Relaxed structures: Pm-3m RbCaF3(100) on Pm-3m BaSnO3(100)

4 cells of RbCaF3(100) on 5 of BaSnO3(100), with [001] along [012]; the film is strained by +3.9% and +3.9% in the plane and −1.2% along its normal. The learned potential PET-MAD placed the film on the substrate, for up to three pairs of terminations. DFT then relaxed up to 6 Å on each side of the interface, with the rest of the substrate held and the rest of the film rigid, and the same atoms of each slab alone.

The interface (25 Ba, 20 Ca, 60 F, 75 O, 20 Rb and 25 Sn atoms), relaxed in r2SCAN+rVV10:
225
Lattice="4.1233 8.2465 0 -8.2465 4.1233 0 0 0 53.76" pbc="T T F"
O -2.065 2.06 6.745
O -6.188 6.183 6.745
O -2.065 6.183 6.745
O 2.059 6.183 6.745
O -2.065 10.307 6.745
Ba -8.245 4.122 6.869
Ba -4.122 4.122 6.869
Ba 0.001 4.122 6.869
Ba -4.122 8.245 6.869
Ba 0.001 8.245 6.869
Sn -2.063 2.059 8.784
O 0 2.06 8.805
O -6.184 4.122 8.805
O -2.061 4.122 8.805
Sn -6.186 6.183 8.784
O -4.123 6.183 8.805
Sn -2.063 6.183 8.784
O 0 6.183 8.805
Sn 2.061 6.183 8.784
O -6.184 8.245 8.805
O -2.061 8.245 8.805
O 2.062 8.245 8.805
O -4.123 10.307 8.805
Sn -2.063 10.306 8.784
O 0 10.307 8.805
O -2.063 2.062 10.854
Ba -4.126 4.12 10.883
Ba -0.003 4.12 10.883
O -6.186 6.185 10.854
O -2.063 6.185 10.854
O 2.061 6.185 10.854
Ba -4.126 8.244 10.883
Ba -0.002 8.244 10.883
Ba 4.121 8.244 10.883
O -2.063 10.309 10.854
O -4.123 2.062 12.918
Sn -2.062 2.062 12.918
O 0 2.062 12.918
O -6.185 4.123 12.918
O -2.062 4.123 12.918
O 2.062 4.123 12.918
Sn -6.185 6.185 12.918
O -4.123 6.185 12.918
Sn -2.062 6.185 12.918
O 0 6.185 12.918
Sn 2.062 6.185 12.918
O -2.062 8.247 12.918
O 2.062 8.246 12.918
O -4.123 10.308 12.918
Sn -2.062 10.308 12.918
Ba 0 0 14.979
O -2.062 2.062 14.979
Ba -4.123 4.123 14.979
Ba 0 4.123 14.979
O -6.185 6.185 14.979
O -2.062 6.185 14.979
O 2.062 6.185 14.979
Ba -4.123 8.246 14.979
Ba 0 8.246 14.979
O -2.062 10.308 14.979
O -4.123 2.062 17.041
Sn -2.062 2.062 17.041
O 0 2.062 17.041
O -6.185 4.123 17.041
O -2.062 4.123 17.041
O 2.062 4.123 17.041
Sn -6.185 6.185 17.041
O -4.123 6.185 17.041
Sn -2.062 6.185 17.041
O 0 6.185 17.041
Sn 2.062 6.185 17.041
O -2.062 8.247 17.041
O 2.062 8.246 17.041
O -4.123 10.308 17.041
Sn -2.062 10.308 17.041
Ba 0 0 19.103
O -2.062 2.062 19.103
Ba -4.123 4.123 19.103
Ba 0 4.123 19.103
O -6.185 6.185 19.103
O -2.062 6.185 19.103
O 2.062 6.185 19.103
Ba -4.123 8.246 19.103
Ba 0 8.246 19.103
O -2.062 10.308 19.103
O -6.187 4.112 21.139
O -4.126 6.191 21.148
O -4.123 2.067 21.182
Sn -2.058 2.063 21.156
O 0.002 2.064 21.159
O -2.071 4.129 21.177
O 2.061 4.127 21.198
Sn -6.187 6.175 21.156
Sn -2.064 6.195 21.151
O 0.004 6.185 21.173
Sn 2.063 6.192 21.162
O 2.062 8.247 21.151
O -2.05 8.257 21.155
O -4.125 10.303 21.172
Sn -2.06 10.308 21.162
O -2.063 2.027 23.202
Ba -4.117 4.121 23.235
Ba 0.015 4.149 23.233
O -6.159 6.07 23.2
O -2.085 6.23 23.192
Ba -4.147 8.258 23.227
O -2.083 10.347 23.244
O 2.082 6.262 23.253
Ba 0.023 8.245 23.261
Ba 4.118 8.236 23.257
O -0.003 2.078 25.116
O -6.131 8.226 25.147
Sn -1.998 2.156 25.232
O -1.99 4.208 25.189
Sn -6.243 6.131 25.239
Sn -2.156 6.233 25.216
O 0.089 10.22 25.237
Sn 2.053 6.177 25.302
O -4.203 6.289 25.287
O -2.13 8.25 25.252
Sn -1.966 10.264 25.28
O -6.329 4.065 25.444
O -0.039 6.167 25.37
O 2.037 8.243 25.479
O -4.115 10.245 25.556
Ca -4.552 7.979 27.193
F -1.954 2.463 27.259
F 1.875 5.508 27.304
F -2.383 6.183 27.281
F -6.323 6.356 27.274
F -1.625 10.223 27.306
Ca -0.398 5.017 27.407
Ca 0.751 8.85 27.493
Ca -3.594 11.653 27.483
F -0.065 7.034 28.338
F 2.794 8.273 28.319
F -3.95 9.678 28.419
Rb -4.042 4.256 29.387
F -4.795 7.259 29.392
F -6.841 3.738 29.482
F -0.827 4.63 29.493
F 0.619 9.688 29.514
Rb 0.056 2.052 29.729
Rb -1.986 8.415 29.775
Rb 2.128 6.23 29.924
F -1.965 3.198 31.654
F 1.128 4.228 31.654
F -6.088 5.259 31.654
Ca -0.934 5.259 31.654
F -2.996 6.29 31.654
Ca -5.057 7.321 31.654
F 0.097 7.321 31.654
F 3.189 8.352 31.654
F -4.027 9.383 31.654
Ca 1.128 9.383 31.654
F -0.934 10.413 31.654
Ca -2.996 11.444 31.654
Rb 0.097 2.167 33.847
Rb -4.027 4.228 33.847
F -0.934 5.259 33.847
Rb 2.158 6.29 33.847
F -5.057 7.321 33.847
Rb -1.965 8.352 33.847
F 1.128 9.383 33.847
F -2.996 11.444 33.847
F -1.965 3.198 36.04
F 1.128 4.228 36.04
F -6.088 5.259 36.04
Ca -0.934 5.259 36.04
F -2.996 6.29 36.04
Ca -5.057 7.321 36.04
F 0.097 7.321 36.04
F 3.189 8.352 36.04
F -4.027 9.383 36.04
Ca 1.128 9.383 36.04
F -0.934 10.413 36.04
Ca -2.996 11.444 36.04
Rb 0.097 2.167 38.233
Rb -4.027 4.228 38.233
F -0.934 5.259 38.233
Rb 2.158 6.29 38.233
F -5.057 7.321 38.233
Rb -1.965 8.352 38.233
F 1.128 9.383 38.233
F -2.996 11.444 38.233
F -1.965 3.198 40.426
F 1.128 4.228 40.426
F -6.088 5.259 40.426
Ca -0.934 5.259 40.426
F -2.996 6.29 40.426
Ca -5.057 7.321 40.426
F 0.097 7.321 40.426
F 3.189 8.352 40.426
F -4.027 9.383 40.426
Ca 1.128 9.383 40.426
F -0.934 10.413 40.426
Ca -2.996 11.444 40.426
Rb 0.09 2.165 42.571
Rb -4.033 4.227 42.571
F -0.933 5.266 42.616
Rb 2.151 6.288 42.571
F -5.056 7.327 42.616
Rb -1.972 8.35 42.571
F 1.129 9.389 42.616
F -2.995 11.45 42.616
F -1.97 3.202 44.78
F 1.121 4.229 44.783
F -6.093 5.264 44.78
Ca -0.94 5.262 44.829
F -3.002 6.291 44.783
Ca -5.063 7.323 44.829
F 0.091 7.326 44.78
F 3.183 8.352 44.783
F -4.032 9.387 44.78
Ca 1.122 9.385 44.829
F -0.941 10.414 44.783
Ca -3.001 11.447 44.829
Rb 0.095 2.172 46.705
Rb -4.029 4.234 46.705
Rb 2.156 6.296 46.705
Rb -1.967 8.357 46.705
F -0.943 5.266 46.998
F -5.066 7.328 46.998
F 1.119 9.389 46.998
F -3.005 11.451 46.998

The strained slab of Pm-3m RbCaF3(100) alone (20 Ca, 60 F and 20 Rb atoms), relaxed in r2SCAN+rVV10:
100
Lattice="4.1233 8.2465 0 -8.2465 4.1233 0 0 0 33.6" pbc="T T F"
F -1.96 3.212 6.987
F 1.133 4.239 6.992
F -6.084 5.273 7.001
Ca -0.927 5.274 6.972
F -2.99 6.303 6.986
Ca -5.051 7.334 6.972
F 0.103 7.335 6.996
F 3.195 8.365 6.988
F -4.023 9.397 6.981
Ca 1.133 9.395 6.972
F -0.927 10.429 6.991
Ca -2.989 11.457 6.972
Rb 0.098 2.193 9.05
Rb -4.005 4.235 9.049
F -0.941 5.258 9.098
Rb 2.186 6.315 9.056
F -5.036 7.345 9.098
Rb -1.975 8.364 9.062
F 1.144 9.403 9.098
F -3.006 11.435 9.098
F -1.955 3.208 11.294
F 1.137 4.238 11.294
F -6.078 5.269 11.294
Ca -0.924 5.269 11.294
F -2.986 6.3 11.294
Ca -5.048 7.331 11.294
F 0.107 7.331 11.294
F 3.199 8.362 11.294
F -4.017 9.393 11.294
Ca 1.137 9.393 11.294
F -0.924 10.423 11.294
Ca -2.986 11.454 11.294
Rb 0.107 2.177 13.487
Rb -4.017 4.238 13.487
F -0.924 5.269 13.487
Rb 2.168 6.3 13.487
F -5.048 7.331 13.487
Rb -1.955 8.362 13.487
F 1.137 9.393 13.487
F -2.986 11.454 13.487
F -1.955 3.208 15.68
F 1.137 4.238 15.68
F -6.078 5.269 15.68
Ca -0.924 5.269 15.68
F -2.986 6.3 15.68
Ca -5.048 7.331 15.68
F 0.107 7.331 15.68
F 3.199 8.362 15.68
F -4.017 9.393 15.68
Ca 1.137 9.393 15.68
F -0.924 10.423 15.68
Ca -2.986 11.454 15.68
Rb 0.107 2.177 17.873
Rb -4.017 4.238 17.873
F -0.924 5.269 17.873
Rb 2.168 6.3 17.873
F -5.048 7.331 17.873
Rb -1.955 8.362 17.873
F 1.137 9.393 17.873
F -2.986 11.454 17.873
F -1.955 3.208 20.067
F 1.137 4.238 20.067
F -6.078 5.269 20.067
Ca -0.924 5.269 20.067
F -2.986 6.3 20.067
Ca -5.048 7.331 20.067
F 0.107 7.331 20.067
F 3.199 8.362 20.067
F -4.017 9.393 20.067
Ca 1.137 9.393 20.067
F -0.924 10.423 20.067
Ca -2.986 11.454 20.067
Rb 0.1 2.175 22.211
Rb -4.024 4.237 22.211
Rb 2.161 6.298 22.211
Rb -1.962 8.36 22.211
F -0.923 5.276 22.256
F -5.047 7.337 22.256
F 1.138 9.399 22.256
F -2.985 11.46 22.256
F -1.961 3.212 24.42
F 1.131 4.239 24.423
F -6.084 5.274 24.42
F -2.993 6.301 24.423
F 0.101 7.336 24.42
F 3.192 8.362 24.423
F -4.022 9.397 24.42
F -0.931 10.424 24.423
Ca -0.93 5.272 24.469
Ca -5.053 7.333 24.469
Ca 1.132 9.395 24.469
Ca -2.991 11.457 24.469
Rb 0.105 2.182 26.345
Rb -4.019 4.244 26.345
Rb 2.166 6.306 26.345
Rb -1.957 8.367 26.345
F -0.933 5.276 26.638
F -5.056 7.338 26.638
F 1.129 9.399 26.638
F -2.995 11.461 26.638

The interface (25 Ba, 20 Ca, 60 F, 75 O, 20 Rb and 25 Sn atoms), relaxed in r2SCAN+rVV10:
225
Lattice="4.1233 8.2465 0 -8.2465 4.1233 0 0 0 53.76" pbc="T T F"
O -2.065 2.06 6.667
O -6.188 6.183 6.667
O -2.065 6.183 6.667
O 2.059 6.183 6.667
O -2.065 10.307 6.667
Ba -8.245 4.122 6.791
Ba -4.122 4.122 6.791
Ba 0.001 4.122 6.791
Ba -4.122 8.245 6.791
Ba 0.001 8.245 6.791
Sn -2.063 2.059 8.706
O 0 2.06 8.728
O -6.184 4.122 8.728
O -2.061 4.122 8.728
Sn -6.186 6.183 8.706
O -4.123 6.183 8.728
Sn -2.063 6.183 8.706
O 0 6.183 8.728
Sn 2.061 6.183 8.706
O -6.184 8.245 8.728
O -2.061 8.245 8.728
O 2.062 8.245 8.728
O -4.123 10.307 8.728
Sn -2.063 10.306 8.706
O 0 10.307 8.728
O -2.063 2.062 10.777
Ba -4.126 4.12 10.806
Ba -0.003 4.12 10.806
O -6.186 6.185 10.777
O -2.063 6.185 10.777
O 2.061 6.185 10.777
Ba -4.126 8.244 10.806
Ba -0.002 8.244 10.806
Ba 4.121 8.244 10.806
O -2.063 10.309 10.777
O -4.123 2.062 12.84
Sn -2.062 2.062 12.84
O 0 2.062 12.84
O -6.185 4.123 12.84
O -2.062 4.123 12.84
O 2.062 4.123 12.84
Sn -6.185 6.185 12.84
O -4.123 6.185 12.84
Sn -2.062 6.185 12.84
O 0 6.185 12.84
Sn 2.062 6.185 12.84
O -2.062 8.247 12.84
O 2.062 8.246 12.84
O -4.123 10.308 12.84
Sn -2.062 10.308 12.84
Ba 0 0 14.902
O -2.062 2.062 14.902
Ba -4.123 4.123 14.902
Ba 0 4.123 14.902
O -6.185 6.185 14.902
O -2.062 6.185 14.902
O 2.062 6.185 14.902
Ba -4.123 8.246 14.902
Ba 0 8.246 14.902
O -2.062 10.308 14.902
O -4.123 2.062 16.964
Sn -2.062 2.062 16.964
O 0 2.062 16.964
O -6.185 4.123 16.964
O -2.062 4.123 16.964
O 2.062 4.123 16.964
Sn -6.185 6.185 16.964
O -4.123 6.185 16.964
Sn -2.062 6.185 16.964
O 0 6.185 16.964
Sn 2.062 6.185 16.964
O -2.062 8.247 16.964
O 2.062 8.246 16.964
O -4.123 10.308 16.964
Sn -2.062 10.308 16.964
Ba 0 0 19.025
O -2.062 2.062 19.025
Ba -4.123 4.123 19.025
Ba 0 4.123 19.025
O -6.185 6.185 19.025
O -2.062 6.185 19.025
O 2.062 6.185 19.025
Ba -4.123 8.246 19.025
Ba 0 8.246 19.025
O -2.062 10.308 19.025
O -4.116 2.063 21.093
Sn -2.054 2.054 21.085
O 0.001 2.058 21.079
O -6.181 4.123 21.081
O -2.056 4.124 21.099
O 2.058 4.125 21.065
Sn -6.184 6.186 21.058
O -4.121 6.185 21.065
Sn -2.067 6.191 21.081
O -0.008 6.188 21.098
Sn 2.056 6.179 21.09
O 2.063 8.237 21.103
O -2.066 8.254 21.092
O -4.124 10.309 21.103
Sn -2.058 10.313 21.086
O -2.041 2.055 23.149
Ba -4.094 4.102 23.146
O -6.159 6.212 23.087
Ba -0.024 4.142 23.158
O 2.047 6.128 23.166
O -2.099 6.2 23.152
Ba -0.002 8.247 23.19
Ba 4.107 8.215 23.181
Ba -4.112 8.278 23.16
O -2.052 10.328 23.154
Sn -6.195 6.186 25.066
Sn -2.043 2.002 25.196
O -4.101 2.06 25.183
O 0.025 2.09 25.161
O -2.081 4.127 25.197
O -6.121 4.164 25.181
Sn -2.077 6.22 25.191
O -0.025 6.172 25.223
Sn 2.056 6.18 25.23
O 2.019 8.209 25.159
O -2.05 8.272 25.22
O -4.116 10.299 25.173
Sn -2.044 10.343 25.207
O -4.158 6.224 25.27
O -6.195 8.211 25.281
Rb -4.023 4.108 27.152
Rb -0.218 4.096 27.213
F -1.941 1.936 27.274
F 1.909 5.961 27.344
F -2.229 6.265 27.339
Rb -4.004 8.561 27.297
F -1.86 10.403 27.314
Rb 0.058 8.162 27.527
Ca -1.008 0.905 29.562
F 0.189 2.918 29.648
F -2.01 8.753 29.649
F -3.238 1.695 29.735
Ca 1.404 5.022 29.693
F -0.708 5.849 29.701
Ca -2.847 6.648 29.671
F -4.938 7.841 29.723
Ca -1.228 10.894 29.652
F -7.249 3.881 29.755
F -4.073 4.702 29.786
F 2.171 7.106 29.944
Rb -6.161 5.892 31.686
F -0.954 0.998 31.759
Rb -1.915 3.78 31.821
F 1.32 4.833 31.808
F -2.829 6.731 31.802
Rb 0.096 7.997 31.821
F -1.19 10.872 31.8
Rb -4.033 10.054 31.893
Ca -0.93 0.732 33.974
F -2.992 1.763 33.974
Ca -5.053 2.793 33.974
F 0.101 2.793 33.974
F -7.115 3.824 33.974
F -4.022 4.855 33.974
Ca 1.132 4.855 33.974
F -0.93 5.886 33.974
Ca -2.992 6.917 33.974
F 2.163 6.917 33.974
F -5.053 7.947 33.974
F -1.961 8.978 33.974
F -0.93 0.732 36.167
F -5.053 2.793 36.167
Rb -1.961 3.824 36.167
F 1.132 4.855 36.167
Rb -6.084 5.886 36.167
F -2.992 6.917 36.167
Rb 0.101 7.947 36.167
Rb -4.022 10.009 36.167
Ca -0.93 0.732 38.36
F -2.992 1.763 38.36
Ca -5.053 2.793 38.36
F 0.101 2.793 38.36
F -7.115 3.824 38.36
F -4.022 4.855 38.36
Ca 1.132 4.855 38.36
F -0.93 5.886 38.36
Ca -2.992 6.917 38.36
F 2.163 6.917 38.36
F -5.053 7.947 38.36
F -1.961 8.978 38.36
F -0.93 0.732 40.553
F -5.053 2.793 40.553
Rb -1.961 3.824 40.553
F 1.132 4.855 40.553
Rb -6.084 5.886 40.553
F -2.992 6.917 40.553
Rb 0.101 7.947 40.553
Rb -4.022 10.009 40.553
Ca -0.93 0.732 42.746
F -2.992 1.763 42.746
Ca -5.053 2.793 42.746
F 0.101 2.793 42.746
F -7.115 3.824 42.746
F -4.022 4.855 42.746
Ca 1.132 4.855 42.746
F -0.93 5.886 42.746
Ca -2.992 6.917 42.746
F 2.163 6.917 42.746
F -5.053 7.947 42.746
F -1.961 8.978 42.746
F -0.93 0.734 44.943
F -5.053 2.795 44.943
F 1.132 4.857 44.943
F -2.991 6.919 44.943
Rb -1.966 3.825 44.969
Rb -6.089 5.887 44.969
Rb 0.096 7.949 44.969
Rb -4.027 10.01 44.969
Ca -0.934 0.733 47.071
F -2.996 1.764 47.064
Ca -5.057 2.794 47.071
F 0.091 2.798 47.058
F -7.12 3.826 47.064
F -4.033 4.859 47.058
Ca 1.128 4.856 47.071
F -0.935 5.888 47.064
Ca -2.996 6.918 47.071
F 2.152 6.921 47.058
F -5.058 7.949 47.064
F -1.971 8.983 47.058

The strained slab of Pm-3m RbCaF3(100) alone (20 Ca, 60 F and 20 Rb atoms), relaxed in r2SCAN+rVV10:
100
Lattice="4.1233 8.2465 0 -8.2465 4.1233 0 0 0 33.6" pbc="T T F"
F -4.865 3.165 7.007
F 1.323 5.247 7.007
F -3.176 6.505 7.007
F 2.982 8.6 7.007
Rb -2.158 3.9 7.255
Rb -5.882 5.777 7.256
Rb 0.282 7.845 7.256
Rb -4.226 10.119 7.254
F 0.098 2.788 8.949
F -1.964 8.969 8.95
Ca -0.933 0.733 9.136
Ca -5.061 2.78 9.136
Ca 1.129 4.845 9.133
Ca -2.991 6.911 9.133
F -2.998 1.756 9.187
F -7.122 3.816 9.166
F -0.931 5.876 9.182
F -5.055 7.938 9.167
F -4.03 4.847 9.43
F 2.162 6.912 9.43
F -0.828 0.911 11.334
F -5.164 2.597 11.334
F 1.039 4.657 11.333
F -2.896 7.09 11.333
Rb -1.899 3.802 11.384
Rb -6.144 5.907 11.383
Rb 0.04 7.971 11.38
Rb -3.963 9.981 11.383
Ca -0.928 0.724 13.515
F -2.99 1.755 13.515
Ca -5.051 2.785 13.515
F 0.103 2.785 13.515
F -7.113 3.816 13.515
F -4.021 4.847 13.515
Ca 1.133 4.847 13.515
F -0.928 5.878 13.515
Ca -2.99 6.909 13.515
F 2.164 6.909 13.515
F -5.051 7.939 13.515
F -1.959 8.97 13.515
F -0.928 0.724 15.709
F -5.051 2.785 15.709
Rb -1.959 3.816 15.709
F 1.133 4.847 15.709
Rb -6.082 5.878 15.709
F -2.99 6.909 15.709
Rb 0.103 7.939 15.709
Rb -4.021 10.001 15.709
Ca -0.928 0.724 17.902
F -2.99 1.755 17.902
Ca -5.051 2.785 17.902
F 0.103 2.785 17.902
F -7.113 3.816 17.902
F -4.021 4.847 17.902
Ca 1.133 4.847 17.902
F -0.928 5.878 17.902
Ca -2.99 6.909 17.902
F 2.164 6.909 17.902
F -5.051 7.939 17.902
F -1.959 8.97 17.902
F -0.928 0.724 20.095
F -5.051 2.785 20.095
Rb -1.959 3.816 20.095
F 1.133 4.847 20.095
Rb -6.082 5.878 20.095
F -2.99 6.909 20.095
Rb 0.103 7.939 20.095
Rb -4.021 10.001 20.095
Ca -0.928 0.724 22.288
F -2.99 1.755 22.288
Ca -5.051 2.785 22.288
F 0.103 2.785 22.288
F -7.113 3.816 22.288
F -4.021 4.847 22.288
Ca 1.133 4.847 22.288
F -0.928 5.878 22.288
Ca -2.99 6.909 22.288
F 2.164 6.909 22.288
F -5.051 7.939 22.288
F -1.959 8.97 22.288
F -0.928 0.726 24.484
F -5.051 2.787 24.484
Rb -1.964 3.817 24.51
F 1.134 4.849 24.484
Rb -6.087 5.879 24.51
F -2.99 6.911 24.484
Rb 0.098 7.941 24.51
Rb -4.026 10.002 24.51
Ca -0.932 0.725 26.612
F -2.995 1.756 26.606
Ca -5.056 2.786 26.612
F 0.092 2.79 26.6
F -7.118 3.818 26.606
Ca 1.129 4.848 26.612
F -4.031 4.852 26.6
F -0.933 5.88 26.606
Ca -2.994 6.91 26.612
F 2.154 6.913 26.6
F -5.056 7.941 26.606
F -1.969 8.975 26.6

The interface (25 Ba, 20 Ca, 60 F, 75 O, 20 Rb and 25 Sn atoms), relaxed in r2SCAN+rVV10:
225
Lattice="4.1233 8.2465 0 -8.2465 4.1233 0 0 0 53.76" pbc="T T F"
Sn -2.063 2.06 6.638
O -0.001 2.059 6.619
O -6.182 4.122 6.619
O -2.059 4.122 6.619
Sn -6.187 6.184 6.638
O -4.124 6.182 6.619
Sn -2.063 6.184 6.638
O -0.001 6.182 6.619
Sn 2.06 6.184 6.638
O -6.182 8.245 6.619
O -2.059 8.245 6.619
O 2.064 8.245 6.619
O -4.124 10.306 6.619
Sn -2.063 10.307 6.638
O -0.001 10.306 6.619
Ba -4.125 4.12 8.61
Ba -0.002 4.12 8.61
Ba -4.125 8.243 8.61
Ba -0.002 8.243 8.61
Ba 4.122 8.243 8.61
O -2.062 2.061 8.664
O -6.185 6.184 8.664
O -2.062 6.184 8.664
O 2.062 6.184 8.664
O -2.062 10.307 8.664
O -4.123 2.061 10.72
Sn -2.061 2.06 10.726
O 0.001 2.061 10.72
O -6.183 4.122 10.72
O -2.059 4.122 10.72
Sn -6.184 6.183 10.726
O -4.123 6.184 10.72
Sn -2.061 6.183 10.726
O 0.001 6.184 10.72
Sn 2.062 6.183 10.726
O -6.183 8.245 10.72
O -2.059 8.245 10.72
O 2.064 8.245 10.72
O -4.122 10.308 10.72
Sn -2.061 10.306 10.726
Ba 0 0 12.78
O -2.062 2.062 12.78
Ba -4.123 4.123 12.78
Ba 0 4.123 12.78
O -6.185 6.185 12.78
O -2.062 6.185 12.78
O 2.062 6.185 12.78
Ba -4.123 8.246 12.78
Ba 0 8.246 12.78
O -2.062 10.308 12.78
O -4.123 2.062 14.842
Sn -2.062 2.062 14.842
O 0 2.062 14.842
O -6.185 4.123 14.842
O -2.062 4.123 14.842
O 2.062 4.123 14.842
Sn -6.185 6.185 14.842
O -4.123 6.185 14.842
Sn -2.062 6.185 14.842
O 0 6.185 14.842
Sn 2.062 6.185 14.842
O -2.062 8.247 14.842
O 2.062 8.246 14.842
O -4.123 10.308 14.842
Sn -2.062 10.308 14.842
Ba 0 0 16.904
O -2.062 2.062 16.904
Ba -4.123 4.123 16.904
Ba 0 4.123 16.904
O -6.185 6.185 16.904
O -2.062 6.185 16.904
O 2.062 6.185 16.904
Ba -4.123 8.246 16.904
Ba 0 8.246 16.904
O -2.062 10.308 16.904
O -4.123 2.062 18.965
Sn -2.062 2.062 18.965
O 0 2.062 18.965
O -6.185 4.123 18.965
O -2.062 4.123 18.965
O 2.062 4.123 18.965
Sn -6.185 6.185 18.965
O -4.123 6.185 18.965
Sn -2.062 6.185 18.965
O 0 6.185 18.965
Sn 2.062 6.185 18.965
O -2.062 8.247 18.965
O 2.062 8.246 18.965
O -4.123 10.308 18.965
Sn -2.062 10.308 18.965
O -2.092 2.051 21.033
Ba -4.109 4.119 21
Ba -0.015 4.129 21
O -6.184 6.186 20.992
O -2.031 6.197 21.034
O 2.05 6.216 21.034
Ba 0 8.247 21.034
Ba -4.118 8.262 21
O -2.05 10.278 21.034
Ba -4.128 12.355 21
O -0.008 2.045 22.975
O -6.167 4.115 22.976
O 2.044 4.133 22.976
Sn -6.185 6.185 23.027
O -4.114 6.204 22.977
Sn -2.054 2.025 23.119
O -4.089 2.051 23.141
O -2.062 4.124 23.122
Sn -2.069 6.224 23.12
O -0.035 6.197 23.139
Sn 2.023 6.178 23.119
O 2.05 8.213 23.14
O -2.05 8.282 23.141
O -4.124 10.309 23.122
Sn -2.024 10.317 23.12
Ba -0.032 4.02 24.951
Ba -8.144 4.093 24.952
Ba -4.091 4.228 24.953
O -6.184 6.186 25.025
Ba -4.229 8.279 24.952
O -1.863 1.977 25.18
O 1.974 5.988 25.181
O -2.259 6.272 25.182
O -1.976 10.508 25.181
Ba 0 8.252 25.309
Ca -1.38 1.551 27.438
Ca 1.543 5.509 27.438
Ca -2.744 6.704 27.438
Ca -1.551 10.996 27.438
F -3.58 1.98 27.491
F 0.01 3.399 27.53
F -7.519 4.145 27.531
F -4.138 4.858 27.531
F -0.549 6.282 27.509
F 1.971 7.704 27.497
F -4.858 8.237 27.528
F -1.983 8.801 27.506
Rb -6.173 6.206 29.27
F -1.226 1.398 29.616
F -5.511 2.914 29.614
F 1.397 5.318 29.615
F -2.945 6.858 29.613
Rb 0.003 8.261 29.657
Rb -2.078 4.122 29.846
Rb -4.12 10.291 29.846
Ca -1.037 1.03 31.782
F -3.099 2.061 31.782
Ca -5.16 3.091 31.782
F -0.006 3.091 31.782
F -7.222 4.122 31.782
F -4.13 5.153 31.782
Ca 1.025 5.153 31.782
F -1.037 6.184 31.782
Ca -3.099 7.215 31.782
F 2.055 7.215 31.782
F -5.16 8.245 31.782
F -2.068 9.276 31.782
F -1.037 1.03 33.976
F -5.16 3.091 33.976
Rb -2.068 4.122 33.976
F 1.025 5.153 33.976
Rb -6.191 6.184 33.976
F -3.099 7.215 33.976
Rb -0.006 8.245 33.976
Rb -4.13 10.307 33.976
Ca -1.037 1.03 36.169
F -3.099 2.061 36.169
Ca -5.16 3.091 36.169
F -0.006 3.091 36.169
F -7.222 4.122 36.169
F -4.13 5.153 36.169
Ca 1.025 5.153 36.169
F -1.037 6.184 36.169
Ca -3.099 7.215 36.169
F 2.055 7.215 36.169
F -5.16 8.245 36.169
F -2.068 9.276 36.169
F -1.037 1.03 38.362
F -5.16 3.091 38.362
Rb -2.068 4.122 38.362
F 1.025 5.153 38.362
Rb -6.191 6.184 38.362
F -3.099 7.215 38.362
Rb -0.006 8.245 38.362
Rb -4.13 10.307 38.362
Ca -1.037 1.03 40.555
F -3.099 2.061 40.555
Ca -5.16 3.091 40.555
F -0.006 3.091 40.555
F -7.222 4.122 40.555
F -4.13 5.153 40.555
Ca 1.025 5.153 40.555
F -1.037 6.184 40.555
Ca -3.099 7.215 40.555
F 2.055 7.215 40.555
F -5.16 8.245 40.555
F -2.068 9.276 40.555
F -1.036 1.036 42.745
F -5.16 3.098 42.745
Rb -2.075 4.12 42.699
F 1.025 5.159 42.745
Rb -6.198 6.182 42.699
F -3.098 7.221 42.745
Rb -0.013 8.244 42.699
Rb -4.136 10.305 42.699
F -3.106 2.061 44.912
F -0.012 3.096 44.909
F -7.229 4.123 44.912
F -4.135 5.158 44.909
F -1.044 6.184 44.912
F 2.05 7.219 44.909
F -5.167 8.246 44.912
F -2.073 9.281 44.909
Ca -1.043 1.032 44.958
Ca -5.166 3.094 44.958
Ca 1.019 5.155 44.958
Ca -3.104 7.217 44.958
Rb -2.07 4.128 46.834
Rb -6.193 6.189 46.834
Rb -0.008 8.251 46.834
Rb -4.132 10.313 46.834
F -1.046 1.036 47.127
F -5.169 3.098 47.127
F 1.016 5.16 47.127
F -3.108 7.221 47.127
